Relaxed structures: AlAs0.875Sb0.125/AlAs on GaAs(110)

Each layer is strained to the substrate's lattice, and an alloy is one quasirandom cell.

A superlattice of the two layers (Al64As60Sb4), relaxed in r2SCAN:
128
Lattice="7.9917 0 0 0 11.302 0 0 0 32.3991" pbc="T T T"
Al 3.993 0.01 1.013
As 2 4.226 1
As 5.991 4.226 1.04
Al 0.007 5.627 1.005
Al 3.988 5.638 1.027
As 2 9.889 1.043
As 5.992 9.893 0.994
Al 0.003 0.006 1.051
Al 6 8.383 2.917
As 3.978 1.454 2.995
Al 1.993 2.879 3.041
As 0.021 7.022 3.005
As 3.973 7.027 3.046
Al 1.988 8.47 3.043
As 0.018 1.445 3.054
Al 5.998 2.845 3.075
Al 3.888 0.007 4.95
Al 0.094 0.1 5.1
As 1.981 4.276 5.076
As 6.012 4.273 5.084
Al -0.001 5.702 5.071
Al 3.997 5.67 5.104
As 1.966 9.843 5.08
Sb 6.013 9.849 5.059
Sb 3.987 1.423 7.126
Al 6.092 2.929 7.136
Al 1.909 2.951 7.145
As 0.019 7.038 7.149
Al 1.999 8.487 7.145
As 0.019 1.435 7.162
As 3.976 7.035 7.158
Al 5.992 8.41 7.231
Al 0.009 0.016 9.186
As 1.984 4.262 9.196
As 6.008 4.263 9.195
Al 3.982 5.646 9.181
Al 0.014 5.667 9.188
As 1.98 9.859 9.193
As 6.016 9.865 9.197
Al 3.993 11.235 9.265
Al 6.007 8.388 11.134
As 0.015 1.438 11.2
As 3.981 1.447 11.19
Al 6.002 2.846 11.215
Al 1.991 2.868 11.204
As 0.02 7.031 11.202
As 3.976 7.034 11.204
Al 1.982 8.466 11.211
Al 3.888 0.02 13.158
As 1.985 4.266 13.242
As 6.009 4.264 13.234
Al 0 5.687 13.245
As 1.969 9.85 13.241
Al 0.094 0.104 13.257
Al 3.997 5.665 13.256
Sb 6.009 9.858 13.273
As 0.024 1.442 15.316
Sb 3.983 1.433 15.335
Al 6.093 2.93 15.292
Al 1.908 2.967 15.328
As 0.022 7.027 15.32
As 3.974 7.025 15.313
Al 1.998 8.481 15.3
Al 5.992 8.394 15.43
Al 0.005 0.006 17.327
As 6.012 4.267 17.348
Al 3.989 5.653 17.345
As 1.976 9.848 17.345
As 1.981 4.268 17.391
Al 0.007 5.686 17.378
As 6.019 9.852 17.397
Al 3.994 11.216 17.454
As 7.99 1.398 19.349
Al 5.998 2.824 19.344
As 3.999 1.402 19.396
Al 1.995 2.812 19.364
As 3.998 7.061 19.36
As 7.989 7.06 19.399
Al 1.99 8.466 19.372
Al 6.001 8.471 19.407
Al 3.996 0.004 21.403
As 2.001 4.22 21.374
As 5.992 4.221 21.366
Al 0.001 5.632 21.385
Al 3.995 5.643 21.367
As 2 9.886 21.374
As 5.992 9.889 21.399
Al 0 11.3 21.371
As 0.001 1.405 23.382
As 3.995 1.408 23.404
Al 1.998 2.821 23.388
Al 5.994 2.821 23.383
As 0.001 7.051 23.386
As 3.995 7.051 23.379
Al 1.997 8.471 23.381
Al 5.994 8.468 23.392
As 1.997 4.231 25.393
As 5.994 4.23 25.393
Al 0.001 5.646 25.395
Al 3.995 5.646 25.391
As 1.997 9.877 25.393
As 5.994 9.879 25.394
Al 0 11.297 25.393
Al 3.996 11.295 25.401
As 0.001 1.405 27.403
As 3.995 1.407 27.401
Al 1.998 2.824 27.401
Al 5.994 2.823 27.404
As 0.001 7.053 27.402
As 3.995 7.053 27.402
Al 1.997 8.47 27.403
Al 5.994 8.467 27.394
As 1.997 4.231 29.409
As 5.994 4.231 29.416
Al 0 5.649 29.411
Al 3.995 5.649 29.415
As 1.997 9.879 29.413
As 5.994 9.882 29.39
Al 0 11.297 29.412
Al 3.996 11.295 29.399
As 3.998 1.401 31.4
As 7.989 1.399 31.426
Al 1.998 2.809 31.406
Al 5.993 2.82 31.425
As 3.998 7.061 31.425
As 7.989 7.062 31.416
Al 1.998 8.477 31.427
Al 5.994 8.483 31.394
